Relaxed surfaces of LiFe2BO5 (Pbam)

Miller indices refer to the conventional cell with roughly a = 9.2 Å, b = 12.3 Å, c = 3.0 Å. A slab's termination, or an adsorbate's site, needn't be the most stable one. Unless it was free, the lattice is the bulk crystal's, which may come from another functional.

A (201) slab (20 B, 40 Fe, 20 Li and 100 O atoms), relaxed in r2SCAN+U:
180
Lattice="10.9678 0 0 0 12.2486 0 0 0 26.7112" pbc="T T F"
Li 9.807 5.926 7.478
O 5.689 1.729 7.702
O 10.953 4.469 7.749
O 2.735 1.304 7.773
O 8.248 4.928 7.758
O 2.949 8.079 7.787
O 8.403 10.332 7.8
O 5.841 6.647 7.878
O 5.826 9.04 7.874
O 0.336 9.371 7.875
O 0.364 11.76 7.885
B 6.424 7.831 8.188
B 0.949 10.581 8.178
Fe 4.078 2.44 8.297
Li 3.816 6.285 8.301
Li 9.333 12.095 8.346
Fe 0.999 1.291 8.391
B 6.826 1.618 8.433
Fe 9.387 3.551 8.421
B 1.191 4.541 8.417
Fe 6.476 4.878 8.37
Fe 9.415 8.962 8.384
Fe 3.951 9.474 8.364
Fe 1.269 7.609 8.464
Fe 6.719 10.835 8.492
O 1.851 5.73 8.552
O 7.413 0.418 8.7
O 4.668 4.223 8.743
O 10.12 1.848 8.782
O 10.241 7.21 8.79
O 7.405 2.806 8.938
O 7.611 7.873 8.942
O 2.148 10.519 8.916
O 4.78 11.161 8.932
O 1.709 3.372 8.962
Li 3.172 12.226 9.307
Li 8.399 6.132 9.722
O 3.975 1.76 10.206
O 1.23 1.039 10.304
O 9.42 4.355 10.268
O 6.725 5.096 10.286
O 4.168 6.617 10.335
O 1.371 8.019 10.341
O 4.132 8.991 10.352
O 9.638 9.36 10.354
O 6.871 10.368 10.366
O 9.659 11.732 10.37
Fe 4.772 4.779 10.737
B 4.725 7.779 10.72
B 10.228 10.574 10.736
Fe 10.268 1.316 10.775
Fe 2.194 2.694 10.766
Fe 7.63 8.703 10.805
Fe 2.176 9.691 10.783
Li 7.677 12.227 10.844
Fe 7.665 3.426 10.854
Li 2.194 6.156 10.855
Fe 10.521 7.431 10.898
Fe 5.03 10.951 10.92
B 5.134 1.68 10.971
B 10.616 4.434 10.986
O 5.706 0.511 11.31
O 0.234 5.616 11.25
O 8.473 1.822 11.403
O 5.707 2.889 11.379
O 0.21 3.233 11.409
O 2.991 4.287 11.368
O 8.61 7.12 11.416
O 5.892 7.855 11.473
O 0.431 10.501 11.476
O 3.119 11.241 11.45
Li 1.406 0.042 12.069
Li 6.78 6.08 12.166
O 2.322 1.8 12.716
O 7.788 4.309 12.742
O 5.096 5.093 12.737
O 10.585 1.007 12.763
O 10.699 7.971 12.796
O 2.486 9.038 12.826
O 7.975 9.317 12.817
O 5.211 10.39 12.822
O 2.537 6.656 12.875
O 8.007 11.701 12.909
B 3.083 7.837 13.229
B 8.567 10.517 13.224
Fe 8.655 1.28 13.302
Fe 3.168 4.823 13.279
Fe 5.984 8.751 13.348
Fe 0.535 9.603 13.328
Li 6.02 -0.001 13.356
Fe 0.58 2.626 13.364
Fe 6.029 3.479 13.383
Li 0.544 6.123 13.355
Fe 8.877 7.404 13.409
Fe 3.396 10.947 13.432
B 3.481 1.713 13.482
B 8.965 4.393 13.487
O 4.027 0.531 13.836
O 9.524 5.577 13.803
O 6.833 1.846 13.915
O 4.078 2.913 13.885
O 9.556 3.192 13.895
O 1.353 4.265 13.889
O 6.946 7.131 13.949
O 4.241 7.925 13.996
O 9.744 10.434 13.97
O 1.468 11.217 13.974
Li 10.751 12.205 14.545
Li 5.158 6.167 14.643
O 0.672 1.731 15.238
O 6.132 4.377 15.235
O 8.922 0.996 15.296
O 3.445 5.117 15.261
O 9.058 7.947 15.308
O 0.857 9.014 15.333
O 6.354 9.358 15.303
O 3.573 10.412 15.344
O 0.858 6.636 15.402
O 6.33 11.741 15.461
B 1.429 7.804 15.741
B 6.915 10.559 15.726
Fe 7.01 1.307 15.813
Fe 1.534 4.827 15.791
Li 4.37 0.032 15.856
Fe 9.902 2.579 15.906
Fe 4.388 3.567 15.928
Li 9.854 6.103 15.868
Fe 7.263 7.44 15.936
Fe 4.37 8.819 15.945
Fe 9.867 9.551 15.857
B 1.839 1.655 15.992
B 7.303 4.45 15.976
Fe 1.792 10.904 15.974
O 10.661 4.244 16.345
O 7.873 5.608 16.341
O 2.396 0.493 16.377
O 5.193 1.895 16.37
O 2.431 2.867 16.36
O 7.893 3.236 16.357
O 5.334 7.164 16.408
O 8.111 10.48 16.443
O 10.807 11.221 16.425
O 2.589 7.885 16.505
Li 9.133 0.008 16.99
Li 3.392 6.102 17.404
O 4.855 9.497 17.749
O 9.92 1.749 17.769
O 4.416 4.395 17.795
O 1.784 5.037 17.779
O 10.127 8.931 17.773
O 7.29 1.086 17.921
O 7.412 7.973 17.929
O 10.119 6.543 18.011
O 1.896 10.348 17.968
Fe 5.295 1.485 18.247
Fe 10.812 4.711 18.219
O 4.713 11.855 18.161
Fe 8.117 2.838 18.328
Fe 2.613 3.35 18.347
Fe 5.565 7.416 18.321
B 10.705 7.743 18.278
Fe 8.145 9.675 18.29
B 5.373 10.666 18.295
Fe 0.088 11.003 18.341
Li 2.748 0.161 18.41
Li 8.199 5.971 18.365
Fe 2.486 8.565 18.414
B 0.14 1.707 18.524
B 5.615 4.457 18.533
O 0.723 0.524 18.834
O 0.738 2.916 18.838
O 6.228 3.247 18.836
O 6.2 5.637 18.826
O 3.615 1.956 18.924
O 9.129 4.208 18.911
O 3.829 7.429 18.939
O 0.874 7.854 19.008
O 6.579 10.593 18.962
O 9.283 11.054 18.953
Li 7.725 12.051 19.233

A (201) slab (20 B, 40 Fe, 20 Li and 100 O atoms), relaxed in r2SCAN+U with the first 68 atoms held:
180
Lattice="10.9678 0 0 0 12.2486 0 0 0 26.0778" pbc="T T F"
Li 6.024 0 10.841
Fe 8.66 1.305 10.772
Fe 3.176 4.819 10.772
Li 0.54 6.124 10.841
Fe 5.987 8.756 10.817
Fe 0.503 9.617 10.817
Fe 0.577 2.631 10.865
Fe 6.061 3.493 10.865
Fe 8.872 7.429 10.911
Fe 3.388 10.943 10.911
B 3.496 1.693 10.982
B 8.98 4.431 10.982
O 4.035 0.514 11.335
O 9.519 5.61 11.335
O 6.85 1.863 11.382
O 4.092 2.897 11.372
O 9.576 3.228 11.372
O 1.366 4.261 11.382
O 6.934 7.147 11.437
O 1.45 11.226 11.437
O 4.234 7.901 11.465
O 9.718 10.472 11.465
Li 10.684 0 12.098
Li 5.2 6.124 12.098
O 0.683 1.777 12.732
O 6.166 4.347 12.732
O 8.95 1.022 12.759
O 3.467 5.102 12.759
O 9.034 7.987 12.814
O 0.824 9.021 12.825
O 6.308 9.352 12.825
O 3.551 10.386 12.814
O 0.881 6.638 12.862
O 6.365 11.734 12.862
B 1.42 7.818 13.215
B 6.904 10.555 13.215
Fe 7.012 1.305 13.286
Fe 1.528 4.819 13.286
Fe 4.339 8.756 13.332
Fe 9.823 9.617 13.332
Li 4.376 0 13.356
Fe 9.897 2.631 13.38
Fe 4.413 3.493 13.38
Li 9.86 6.124 13.356
Fe 7.224 7.429 13.425
Fe 1.74 10.943 13.425
B 1.848 1.693 13.496
B 7.332 4.431 13.496
O 2.387 0.514 13.849
O 7.871 5.61 13.849
O 5.202 1.863 13.897
O 2.444 2.897 13.886
O 7.928 3.228 13.886
O 10.686 4.261 13.897
O 5.286 7.147 13.952
O 2.586 7.901 13.979
O 8.07 10.472 13.979
O 10.769 11.226 13.952
Li 9.036 0 14.613
Li 3.552 6.124 14.613
O 10.002 1.777 15.246
O 4.518 4.347 15.246
O 7.303 1.022 15.274
O 1.819 5.102 15.274
O 7.386 7.987 15.329
O 10.144 9.021 15.339
O 4.66 9.352 15.339
O 1.903 10.386 15.329
Li 2.732 0.252 7.487
Li 8.216 5.872 7.487
O 1.161 1.232 7.713
O 6.644 4.892 7.713
O 3.883 1.722 7.773
O 9.367 4.402 7.773
O 4.238 6.638 7.837
O 1.293 8.052 7.758
O 6.777 10.321 7.758
O 9.722 11.735 7.837
O 4.177 9.027 7.861
O 9.661 9.346 7.861
B 4.798 7.824 8.169
B 10.282 10.549 8.169
Li 2.206 6.269 8.324
Li 7.69 12.104 8.324
Fe 10.357 1.25 8.353
B 5.104 1.634 8.405
Fe 2.273 2.61 8.407
Fe 7.757 3.514 8.407
B 10.588 4.491 8.405
Fe 4.873 4.874 8.353
Fe 7.767 8.936 8.367
Fe 2.283 9.437 8.367
Fe 10.585 7.573 8.453
Fe 5.101 10.8 8.453
O 5.719 0.428 8.572
O 0.235 5.697 8.572
O 8.521 1.823 8.74
O 3.037 4.302 8.74
O 8.602 7.183 8.768
O 3.118 11.189 8.768
O 5.709 2.81 8.877
O 0.226 3.314 8.877
O 5.978 7.887 8.93
O 0.494 10.486 8.93
Li 6.771 6.175 9.725
Li 1.287 12.198 9.725
O 2.32 1.768 10.228
O 7.804 4.357 10.228
O 10.599 0.996 10.258
O 5.115 5.128 10.258
O 2.535 6.638 10.323
O 10.689 7.97 10.322
O 2.486 9.014 10.32
O 7.97 9.359 10.32
O 5.205 10.403 10.322
O 8.019 11.735 10.323
B 3.083 7.801 10.712
B 8.567 10.571 10.712
O 10.176 6.635 15.382
O 4.693 11.738 15.382
B 10.726 7.811 15.74
B 5.243 10.562 15.74
Fe 5.38 1.291 15.83
Fe 10.864 4.833 15.83
Li 8.206 6.135 15.93
Li 2.722 12.238 15.93
B 0.205 1.666 15.996
Fe 8.25 2.566 15.968
Fe 2.766 3.558 15.968
B 5.689 4.458 15.996
Fe 5.61 7.482 16.008
Fe 2.693 8.784 15.953
Fe 8.177 9.589 15.953
Fe 0.126 10.891 16.008
O 0.742 0.491 16.354
O 3.546 1.883 16.359
O 0.807 2.869 16.371
O 6.291 3.256 16.371
O 9.03 4.241 16.359
O 6.226 5.633 16.354
O 3.686 7.148 16.421
O 9.169 11.225 16.421
O 0.919 7.881 16.503
O 6.403 10.492 16.503
Li 7.235 0.041 17.465
Li 1.752 6.084 17.465
O 5.639 1.102 17.788
O 8.273 1.744 17.816
O 2.789 4.38 17.816
O 0.155 5.022 17.788
O 8.554 8.914 17.757
O 3.071 9.459 17.757
O 8.502 6.536 18.025
O 5.745 8.029 17.958
O 0.261 10.344 17.958
O 3.018 11.837 18.025
Fe 3.687 1.424 18.244
Fe 9.171 4.7 18.244
Fe 3.921 7.394 18.35
B 9.105 7.739 18.284
B 3.621 10.634 18.284
Fe 9.405 10.978 18.35
Li 1.089 0.16 18.406
Fe 6.471 2.8 18.371
Fe 0.988 3.324 18.371
Li 6.573 5.965 18.406
Fe 0.877 8.565 18.424
Fe 6.361 9.808 18.424
B 9.477 1.692 18.551
B 3.993 4.433 18.551
O 10.066 0.51 18.832
O 10.079 2.906 18.85
O 4.595 3.218 18.85
O 4.582 5.614 18.832
O 2.001 1.928 18.912
O 7.485 4.196 18.912
O 2.184 7.371 18.951
O 10.241 7.835 19.022
O 4.757 10.538 19.022
O 7.668 11.002 18.951

A (101) slab (16 B, 32 Fe, 16 Li and 80 O atoms), relaxed in r2SCAN+U with the first 54 atoms held:
144
Lattice="9.6531 0 0 0 12.2486 0 0 0 25.5456" pbc="T T F"
O 6.215 7.901 10.635
O 1.453 1.022 10.657
O 1.548 7.987 10.688
Fe 2.528 2.631 11.009
Li 2.486 6.124 10.995
Li 7.313 6.124 10.995
Fe 2.444 9.617 10.982
O 3.424 4.261 11.303
O 3.519 11.226 11.334
O 8.411 4.347 11.355
O 8.572 9.352 11.408
O 8.637 11.734 11.429
B 9.249 10.555 11.63
Fe 9.372 1.305 11.67
Fe 9.612 7.429 11.749
B 0.082 4.431 11.789
O 0.759 3.228 12.011
O 0.694 5.61 11.99
O 5.811 5.102 12.085
O 5.906 10.386 12.116
O 0.92 10.472 12.064
Li 2.018 0 12.424
Li 6.844 0 12.424
Fe 6.886 3.493 12.437
Fe 6.803 8.756 12.41
O 7.783 1.863 12.731
O 3.116 1.777 12.783
O 7.878 7.147 12.762
O 3.277 9.021 12.836
O 3.342 6.638 12.857
Fe 4.077 4.819 13.098
B 3.954 7.818 13.058
B 4.44 1.693 13.217
Fe 4.317 10.943 13.177
O 5.052 0.514 13.418
O 5.117 2.897 13.439
O 0.516 1.022 13.513
O 5.278 7.901 13.492
O 0.612 7.987 13.544
Fe 1.508 9.617 13.838
Fe 1.592 2.631 13.866
Li 1.55 6.124 13.852
Li 6.376 6.124 13.852
O 2.488 4.261 14.159
O 7.474 4.347 14.212
O 2.583 11.226 14.191
O 7.636 9.352 14.265
O 7.7 11.734 14.286
Fe 8.435 1.305 14.527
B 8.312 10.555 14.486
B 8.799 4.431 14.646
Fe 8.676 7.429 14.605
O 9.411 5.61 14.846
O 9.476 3.228 14.868
O 4.81 1.907 6.922
O 5.362 6.52 7.03
O 5.291 8.983 7.206
B 6.101 1.75 7.313
B 5.965 7.734 7.321
O 6.678 0.498 7.44
O 6.799 2.945 7.647
Fe 5.788 4.726 7.604
Fe 6.009 10.985 7.66
O 2.151 1.194 7.848
O 7.237 7.74 7.823
O 2.447 7.999 7.832
Fe 3.452 2.454 8.093
Li 3.364 6.219 8.18
Fe 3.535 9.393 8.156
O 4.188 4.261 8.406
O 9.27 4.447 8.541
Li 8.152 6.097 8.533
O 4.367 11.162 8.496
O 9.587 9.283 8.586
O 9.6 11.67 8.637
B 0.591 10.492 8.762
Fe 0.669 1.211 8.9
B 0.946 4.494 8.903
O 1.593 5.701 8.928
Fe 0.981 7.566 8.933
O 1.619 3.319 9.238
O 6.685 5.076 9.243
O 1.935 10.431 9.17
O 6.853 10.41 9.234
Fe 7.869 3.426 9.369
Fe 7.823 8.746 9.369
Li 2.94 12.191 9.436
Li 7.847 12.197 9.537
O 8.697 1.81 9.813
O 4.043 1.751 9.9
O 8.844 7.144 9.924
O 4.289 6.613 9.977
O 4.217 8.987 10.013
B 4.916 7.783 10.213
B 5.373 1.686 10.331
Fe 4.979 4.775 10.304
Fe 5.233 10.94 10.389
O 5.988 0.499 10.521
O 6.033 2.887 10.577
O 4.875 5.113 14.908
O 9.632 10.47 14.891
O 4.957 10.406 14.972
Li 5.85 0.012 15.242
Fe 5.915 3.542 15.243
Fe 5.878 8.808 15.225
Li 1.215 12.236 15.17
O 6.81 1.871 15.533
O 6.946 7.141 15.589
O 2.128 1.739 15.672
O 2.359 8.991 15.718
O 2.397 6.616 15.844
B 3.02 7.799 15.979
B 3.447 1.652 16.1
Fe 3.081 4.777 16.086
O 4.157 2.854 16.238
Fe 3.369 10.858 16.218
O 4.06 0.483 16.378
O 4.373 7.886 16.373
O 9.204 1.066 16.474
O 9.357 7.962 16.502
Fe 0.517 2.767 16.689
Li 0.597 5.976 16.688
Li 5.377 6.111 16.678
Fe 0.481 9.685 16.663
O 1.635 11.131 16.95
O 1.51 4.217 16.961
O 6.568 4.386 17.03
O 6.794 9.504 16.967
Fe 7.366 1.508 17.329
Fe 7.724 7.32 17.361
B 7.465 10.669 17.37
O 6.823 11.868 17.378
B 7.881 4.409 17.534
O 8.488 3.183 17.735
O 4.076 5.003 17.726
O 8.511 5.586 17.706
O 8.773 10.552 17.743
Li 0.234 12.049 17.664
O 4.241 10.376 17.895
Li 5.058 0.013 18.002
Fe 5.042 3.516 17.983
Fe 5.155 8.832 17.967
O 5.875 1.957 18.424
O 6.258 7.471 18.475
